Relaxed structures: P213 CoSi(110) on F-43m CdSe(110)

1 cell of CoSi(110) on 1 of CdSe(110), with [001] along [1-10]; the film is strained by −1.2% and −1.2% in the plane and +1.1% along its normal. The learned potential PET-MAD placed the film on the substrate, for up to three pairs of terminations. DFT then relaxed up to 6 Å on each side of the interface, with the rest of the substrate held and the rest of the film rigid, and the same atoms of each slab alone.

The strained slab of P213 CoSi(110) alone (16 Co and 16 Si atoms), relaxed in r2SCAN+rVV10:
32
Lattice="4.3211 0 0 0 6.1109 0 0 0 25.6" pbc="T T F"
Si 1.813 1.891 6.791
Si 0.907 4.301 7.323
Co 3.99 2.429 7.397
Co 3.022 4.758 8.031
Co 0.905 0.275 8.203
Si 3.117 0.775 8.764
Co 1.807 2.644 8.952
Si 3.925 3.297 9.487
Si 1.755 4.852 9.854
Si 0.937 1.193 10.436
Co 3.964 5.474 10.464
Co 3.047 1.765 11.106
Co 0.902 3.306 11.372
Si 3.107 3.867 12.008
Co 1.802 5.711 11.998
Si 3.92 0.243 12.611
Si 1.758 1.771 12.997
Co 3.963 2.414 13.571
Si 0.945 4.254 13.574
Co 3.057 4.819 14.212
Co 0.89 0.248 14.465
Si 3.102 0.825 15.141
Co 1.803 2.646 15.111
Si 3.916 3.272 15.72
Si 1.759 4.832 16.084
Co 3.965 5.479 16.603
Si 0.951 1.235 16.826
Co 3.071 1.744 17.344
Co 0.875 3.363 17.527
Si 3.074 3.836 18.208
Co 1.826 5.697 18.171
Si 3.968 0.123 18.752
